Relaxed structures from a DFT study of one Rh atom on free-standing monolayer 1H-MoSe2 with O in place of one Se of the upper face

They can include metastable forms and reference structures, such as a clean host or a free molecule. Learned potentials proposed many of the starting structures, and made any amorphous part.

A slab (Mo27ORhSe53, net moment 3 μB), relaxed in r2SCAN+rVV10:
82
Lattice="14.8664 8.5831 0 -14.8664 8.5831 0 0 0 17" pbc="T T F"
Se 14.609 8.551 6.642
Se -7.981 8.437 6.843
Se -11.25 8.451 6.841
Se 11.325 8.511 6.786
Se -1.757 2.861 6.892
Se 1.575 2.984 6.874
Se -6.518 5.639 6.934
Se -3.286 5.719 6.933
Se 6.522 5.672 6.94
Se 9.805 5.666 6.9
Se -0.042 5.814 6.9
Se 3.254 5.855 6.863
Se 8.146 8.535 6.915
Se -4.859 8.558 6.946
Se -1.637 8.63 6.939
Se 1.621 8.651 6.949
Se -6.634 11.402 6.943
Se -3.319 11.449 6.931
Se 6.593 11.408 6.936
Se 9.868 11.402 6.91
Se -0.004 11.505 6.935
Se 5.06 14.241 6.932
Se -1.726 14.288 6.867
Se 1.626 14.413 6.929
Se 4.9 8.608 6.951
Se -9.994 11.342 7.012
Se 3.274 11.492 6.952
Rh 0.663 1.276 8.408
Mo 12.95 9.384 8.431
Mo -0.085 3.935 8.548
Mo 11.457 6.661 8.518
Mo -0.15 15.392 8.473
Mo -3.35 3.786 8.566
Mo 3.214 4.095 8.589
Mo -11.448 6.63 8.571
Mo -8.117 6.602 8.601
Mo -4.902 6.641 8.606
Mo 8.176 6.636 8.58
Mo -1.652 6.717 8.598
Mo 1.614 6.731 8.6
Mo 4.89 6.689 8.604
Mo -9.498 9.232 8.588
Mo -6.506 9.483 8.606
Mo 6.561 9.519 8.602
Mo 9.816 9.475 8.555
Mo -3.265 9.558 8.607
Mo -0.015 9.603 8.606
Mo 3.264 9.584 8.612
Mo -11.83 10.146 8.552
Mo 8.264 12.333 8.595
Mo -8.291 12.353 8.598
Mo -4.991 12.374 8.586
Mo -1.68 12.437 8.575
Mo 4.973 12.375 8.604
Mo 1.621 12.493 8.589
O 14.459 8.534 9.495
Se -1.703 2.747 10.146
Se 1.536 2.88 10.227
Se 9.858 5.704 10.221
Se 8.196 8.536 10.247
Se 11.452 8.522 10.218
Se -10.006 11.335 10.165
Se 9.901 11.373 10.236
Se -0.016 11.535 10.249
Se -1.696 14.392 10.187
Se 1.561 14.506 10.169
Se -6.52 5.63 10.271
Se -9.832 5.676 10.255
Se -3.272 5.678 10.252
Se 6.543 5.677 10.25
Se -0.042 5.758 10.265
Se 3.247 5.835 10.335
Se -11.308 8.468 10.284
Se -4.859 8.557 10.271
Se -1.635 8.621 10.272
Se 1.615 8.643 10.267
Se 4.91 8.604 10.265
Se -6.624 11.418 10.253
Se 6.603 11.41 10.268
Se -3.308 11.482 10.252
Se 3.26 11.513 10.257
Se -8.001 8.441 10.358

A slab (Mo27ORhSe53, net moment 3 μB), relaxed in r2SCAN+rVV10:
82
Lattice="14.8664 8.5831 0 -14.8664 8.5831 0 0 0 17" pbc="T T F"
Rh -13.233 7.64 6.281
Se -0.289 0.166 6.849
Se 1.661 2.9 7.246
Se -11.378 8.698 7.18
Se 1.644 14.083 7.174
Se -1.681 14.278 7.246
Se -1.714 2.894 7.316
Se -9.859 5.691 7.289
Se 9.886 5.717 7.35
Se 11.503 8.62 7.316
Se -4.98 2.874 7.379
Se 5.004 2.902 7.352
Se -6.59 5.721 7.384
Se -3.315 5.726 7.393
Se -0.009 5.745 7.351
Se 3.313 5.733 7.372
Se 6.616 5.734 7.396
Se -8.201 8.597 7.364
Se -4.941 8.582 7.404
Se -1.658 8.569 7.396
Se 1.655 8.568 7.392
Se 4.962 8.57 7.404
Se 8.249 8.59 7.393
Se -6.593 11.448 7.392
Se -3.309 11.43 7.371
Se -0.011 11.38 7.351
Se 3.32 11.385 7.365
Se 6.616 11.428 7.385
Mo -13.314 9.465 8.729
Mo 0.015 15.38 8.728
Mo 3.29 15.265 8.828
Mo -1.582 0.913 8.885
Mo -0.011 3.793 8.947
Mo 11.575 6.696 8.946
Mo -6.615 3.818 9.048
Mo -3.317 3.803 9.031
Mo 3.301 3.789 8.98
Mo 6.621 3.826 9.047
Mo -8.264 6.682 9.007
Mo -1.651 6.658 9.046
Mo 1.648 6.654 9.034
Mo 8.274 6.683 9.046
Mo -0.004 9.518 9.047
Mo -9.876 9.568 8.998
Mo 9.914 9.553 9.031
Mo -4.939 12.411 9.033
Mo -1.631 12.412 8.979
Mo 1.642 12.352 8.998
Mo 4.947 12.397 9.007
Mo -4.954 6.675 9.06
Mo 4.957 6.663 9.056
Mo -6.592 9.543 9.053
Mo -3.293 9.541 9.056
Mo 3.305 9.52 9.054
Mo 6.608 9.535 9.061
O -14.842 8.569 9.763
Se 1.599 2.696 10.527
Se -11.69 8.581 10.478
Se -1.536 14.432 10.525
Se 1.589 14.416 10.479
Se -1.604 2.768 10.615
Se -10.003 5.774 10.593
Se 11.666 8.587 10.615
Se -4.953 2.859 10.705
Se 4.935 2.858 10.674
Se -6.638 5.733 10.698
Se -3.297 5.695 10.709
Se 0.004 5.651 10.668
Se 3.286 5.664 10.682
Se 6.623 5.725 10.712
Se -8.282 8.583 10.683
Se -4.946 8.589 10.718
Se -1.647 8.567 10.712
Se 1.648 8.558 10.706
Se 4.954 8.571 10.719
Se 8.285 8.589 10.709
Se -6.588 11.459 10.705
Se -3.263 11.488 10.681
Se -0.008 11.463 10.673
Se 3.292 11.464 10.683
Se 6.582 11.464 10.698
Se -4.892 14.335 10.668

A slab (Mo27ORhSe53, net moment 3 μB), relaxed in r2SCAN+rVV10:
82
Lattice="14.8664 8.5831 0 -14.8664 8.5831 0 0 0 17" pbc="T T F"
Se -0.002 0 6.384
Se -4.975 2.871 6.547
Se -1.671 2.875 6.5
Se 0.004 5.715 6.547
Se 11.54 8.591 6.5
Se -4.949 14.304 6.547
Se 1.667 2.816 6.564
Se 4.958 2.872 6.562
Se -9.944 5.74 6.611
Se -6.624 5.73 6.572
Se -3.314 5.726 6.552
Se 3.303 5.704 6.567
Se 6.609 5.727 6.559
Se -11.583 8.582 6.611
Se -8.26 8.584 6.572
Se -4.955 8.587 6.568
Se -1.656 8.578 6.559
Se 1.653 8.575 6.564
Se 4.952 8.579 6.568
Se 8.249 8.589 6.552
Se -6.6 11.446 6.564
Se -0.008 11.435 6.562
Se 3.302 11.443 6.572
Se -3.289 11.452 6.567
Se 6.591 11.453 6.572
Se -1.606 14.313 6.563
Se 1.642 14.322 6.611
Mo -1.632 0.941 8.097
Mo 1.541 0.894 8.203
Mo -6.613 3.817 8.223
Mo -3.305 3.805 8.195
Mo -0.008 3.789 8.186
Mo 3.302 3.8 8.229
Mo 6.616 3.823 8.219
Mo -8.264 6.681 8.244
Mo -4.957 6.674 8.222
Mo -1.653 6.662 8.21
Mo 1.65 6.66 8.218
Mo 4.954 6.668 8.223
Mo 8.269 6.682 8.21
Mo 11.58 6.694 8.185
Mo -6.605 9.541 8.226
Mo -3.299 9.541 8.223
Mo -0.004 9.524 8.219
Mo 3.301 9.531 8.226
Mo 6.607 9.538 8.222
Mo 9.918 9.541 8.195
Mo -9.901 9.556 8.215
Mo -4.944 12.406 8.217
Mo -1.641 12.406 8.228
Mo 1.639 12.379 8.215
Mo 4.947 12.398 8.244
Mo -0.006 15.382 8.202
Mo -11.581 6.686 8.288
O 14.754 8.646 9.167
Se -1.639 2.798 9.822
Se 11.622 8.602 9.822
Se 1.606 2.809 9.869
Se -4.947 2.855 9.862
Se 4.966 2.874 9.879
Se -9.91 5.721 9.916
Se -6.603 5.721 9.888
Se -3.299 5.702 9.867
Se -0.006 5.688 9.86
Se 3.296 5.708 9.883
Se 6.621 5.73 9.875
Se 9.937 5.742 9.86
Se -8.258 8.597 9.889
Se -4.95 8.584 9.88
Se -1.653 8.566 9.875
Se 1.646 8.567 9.878
Se 4.956 8.577 9.88
Se 8.278 8.588 9.867
Se -0.007 11.427 9.879
Se 3.291 11.436 9.889
Se 6.61 11.44 9.888
Se -6.597 11.455 9.877
Se -3.296 11.456 9.883
Se -1.631 14.37 9.868
Se -11.514 8.615 9.979
Se 1.646 14.248 9.978
Rh -13.711 7.919 10.616

A slab (Mo27ORhSe53, net moment 3 μB), relaxed in r2SCAN+rVV10:
82
Lattice="14.8664 8.5831 0 -14.8664 8.5831 0 0 0 17" pbc="T T F"
Se -0.028 0.193 6.629
Se -1.709 3.005 6.843
Se 1.64 3.068 6.787
Se 9.721 5.637 6.894
Se -0.031 5.827 6.925
Se -3.393 11.412 6.947
Se -0.003 11.448 6.946
Se -1.859 14.201 6.904
Se 1.882 14.167 6.865
Se 5.181 14.163 6.873
Se -6.55 5.695 6.979
Se 6.533 5.678 6.972
Se -3.321 5.77 6.955
Se 3.291 5.76 6.957
Se -11.647 8.505 6.967
Se -8.294 8.541 6.974
Se 8.253 8.533 6.975
Se -4.996 8.577 6.976
Se -1.681 8.626 6.966
Se 1.657 8.608 6.964
Se 4.972 8.552 6.976
Se 11.521 8.586 6.953
Se -9.961 11.401 6.955
Se -6.687 11.392 6.978
Se 3.386 11.381 6.967
Se 6.68 11.36 6.977
Se 9.914 11.435 6.956
Rh -1.012 15.815 8.39
Mo -1.596 1.159 8.485
Mo 1.516 1.282 8.454
Mo -0.034 3.894 8.543
Mo 1.314 15.962 8.458
Mo -3.3 3.849 8.6
Mo 3.249 3.827 8.589
Mo 6.528 3.773 8.632
Mo -8.207 6.622 8.635
Mo 8.187 6.609 8.631
Mo 11.292 6.55 8.573
Mo -4.945 6.682 8.64
Mo -1.674 6.72 8.612
Mo 1.631 6.702 8.611
Mo 4.926 6.66 8.639
Mo -9.97 9.496 8.604
Mo -6.661 9.497 8.639
Mo -3.356 9.543 8.629
Mo 3.335 9.506 8.635
Mo 6.63 9.476 8.645
Mo 9.908 9.533 8.61
Mo -0.005 9.558 8.617
Mo -1.708 12.318 8.585
Mo 1.707 12.316 8.598
Mo 5.063 12.334 8.633
Mo -5.048 12.374 8.623
Mo 8.3 12.367 8.638
Mo 3.634 14.976 8.586
O -0.007 0.271 9.502
Se -11.777 8.503 10.121
Se -1.728 14.321 10.132
Se -1.635 2.901 10.25
Se 11.64 8.582 10.164
Se 1.76 14.255 10.235
Se -4.912 2.838 10.28
Se 4.861 2.805 10.267
Se 1.568 2.937 10.274
Se -6.554 5.694 10.302
Se -3.292 5.737 10.285
Se 3.261 5.716 10.275
Se 6.54 5.674 10.301
Se 9.783 5.659 10.328
Se -0.028 5.759 10.253
Se 8.29 8.535 10.288
Se -8.33 8.551 10.283
Se -4.986 8.583 10.302
Se -1.669 8.616 10.275
Se 1.641 8.594 10.28
Se 4.963 8.551 10.308
Se -6.681 11.404 10.29
Se -3.356 11.446 10.28
Se 3.352 11.407 10.281
Se 6.677 11.37 10.306
Se -0.01 11.473 10.257
Se 5.126 14.186 10.371

A slab (Mo27ORhSe53, net moment 3 μB), relaxed in r2SCAN+rVV10:
82
Lattice="14.8664 8.5831 0 -14.8664 8.5831 0 0 0 17" pbc="T T F"
Se 14.364 8.308 6.382
Se 11.354 8.537 6.917
Se -1.798 14.165 6.918
Se -1.644 2.894 6.991
Se 9.775 5.649 7.038
Se 1.679 14.32 7.011
Se 1.64 3.023 7.085
Se -9.838 5.693 7.13
Se -6.566 5.685 7.132
Se -3.291 5.715 7.105
Se 0.003 5.803 7.129
Se 3.288 5.874 7.118
Se -8.157 8.496 7.123
Se -4.949 8.552 7.146
Se -1.664 8.598 7.108
Se 1.637 8.649 7.128
Se 4.932 8.622 7.149
Se 8.174 8.552 7.082
Se -3.38 11.395 7.078
Se -0.017 11.448 7.059
Se 6.612 11.438 7.117
Se 9.895 11.434 7.06
Se 3.306 11.474 7.113
Se 6.517 5.67 7.164
Se -11.509 8.513 7.151
Se -6.706 11.399 7.164
Se 4.795 2.767 7.38
Rh 1.06 0.759 7.958
Mo 13.174 9.379 8.408
Mo -0.168 15.326 8.419
Mo 11.48 6.636 8.598
Mo -3.286 3.752 8.704
Mo -0.009 3.865 8.746
Mo 9.867 9.51 8.693
Mo -1.703 12.383 8.688
Mo 1.604 12.45 8.711
Mo -8.179 6.623 8.825
Mo -4.923 6.631 8.792
Mo -1.66 6.699 8.773
Mo 4.932 6.74 8.833
Mo 8.209 6.656 8.755
Mo 1.645 6.778 8.816
Mo -6.58 9.492 8.832
Mo -3.304 9.532 8.776
Mo 6.604 9.549 8.781
Mo -0.028 9.588 8.763
Mo 3.277 9.598 8.794
Mo -5.005 12.37 8.753
Mo 4.976 12.39 8.785
Mo 8.289 12.36 8.77
Mo 3.37 15.192 8.781
Mo 6.573 3.802 8.867
Mo 3.219 4.189 8.927
Mo -9.661 9.278 8.923
Mo 2.895 1.704 9.047
O -0.215 17.038 9.39
Se -1.593 2.64 10.246
Se 11.621 8.545 10.231
Se -1.663 14.383 10.229
Se 1.474 14.472 10.253
Se -3.264 5.634 10.413
Se 9.917 5.729 10.363
Se -0.035 5.763 10.426
Se -1.654 8.608 10.436
Se 8.274 8.569 10.407
Se 6.632 11.436 10.444
Se 9.962 11.379 10.388
Se -3.313 11.469 10.402
Se -0.039 11.525 10.385
Se 3.244 11.53 10.419
Se 4.907 2.836 10.519
Se -6.534 5.641 10.463
Se 6.601 5.742 10.475
Se -4.892 8.544 10.457
Se 1.606 8.692 10.457
Se 4.951 8.673 10.461
Se -6.601 11.436 10.474
Se 4.993 14.252 10.465
Se 1.599 3.115 10.618
Se 3.292 5.976 10.603
Se -11.421 8.441 10.615
Se -8.069 8.458 10.6

A slab (Mo27ORhSe53, net moment 3 μB), relaxed in r2SCAN+rVV10:
82
Lattice="14.8664 8.5831 0 -14.8664 8.5831 0 0 0 17" pbc="T T F"
Rh 1.71 0.994 6.151
Se 14.713 8.497 7.079
Se -1.687 2.869 7.437
Se 1.628 3.013 7.36
Se -11.449 8.494 7.358
Se 1.636 14.276 7.436
Se 4.965 2.872 7.474
Se -6.608 5.722 7.529
Se -3.317 5.728 7.524
Se 3.31 5.75 7.505
Se 6.606 5.734 7.522
Se 9.901 5.721 7.498
Se -0.023 5.761 7.492
Se -8.237 8.582 7.505
Se -4.954 8.584 7.538
Se -1.664 8.591 7.534
Se 1.648 8.59 7.529
Se 4.954 8.591 7.538
Se 8.253 8.589 7.523
Se 11.54 8.605 7.461
Se -6.602 11.444 7.522
Se -3.306 11.442 7.524
Se -0.009 11.427 7.511
Se 3.298 11.437 7.524
Se 6.604 11.437 7.534
Se 9.888 11.452 7.51
Se -1.648 14.282 7.461
Se 4.972 14.273 7.492
Mo 1.546 0.899 8.931
Mo -1.548 0.918 9.02
Mo 0.017 15.372 9.021
Mo -0.039 3.809 9.101
Mo 3.299 3.804 9.12
Mo 11.583 6.692 9.116
Mo -9.928 9.546 9.119
Mo 3.273 15.235 9.101
Mo -3.305 3.793 9.152
Mo 6.6 3.815 9.163
Mo -8.276 6.678 9.167
Mo -4.96 6.673 9.192
Mo -1.66 6.675 9.181
Mo 1.642 6.668 9.168
Mo 4.95 6.677 9.184
Mo 8.269 6.681 9.175
Mo -6.614 9.539 9.184
Mo -3.306 9.546 9.195
Mo -0.007 9.538 9.188
Mo 3.295 9.541 9.192
Mo 6.61 9.537 9.195
Mo 9.925 9.546 9.161
Mo -4.95 12.41 9.175
Mo -1.641 12.413 9.161
Mo 1.628 12.413 9.152
Mo 4.946 12.398 9.18
Mo 8.253 12.399 9.187
O 0.031 0.022 9.977
Se 1.596 2.73 10.68
Se -11.71 8.607 10.679
Se -1.612 2.763 10.757
Se 4.921 2.846 10.795
Se -4.941 2.854 10.83
Se -6.628 5.729 10.841
Se -3.3 5.691 10.833
Se -0.006 5.677 10.81
Se 3.285 5.682 10.817
Se 6.611 5.717 10.831
Se 9.951 5.75 10.813
Se -8.308 8.594 10.816
Se -4.965 8.586 10.849
Se -1.656 8.579 10.848
Se 1.644 8.569 10.841
Se 4.95 8.581 10.849
Se 8.29 8.585 10.837
Se 11.678 8.6 10.756
Se -6.614 11.456 10.831
Se -3.291 11.476 10.837
Se -0.003 11.467 10.831
Se 3.275 11.47 10.834
Se 6.598 11.45 10.848
Se 4.909 14.33 10.81
Se -1.584 14.404 10.756
Se 1.583 14.395 10.757
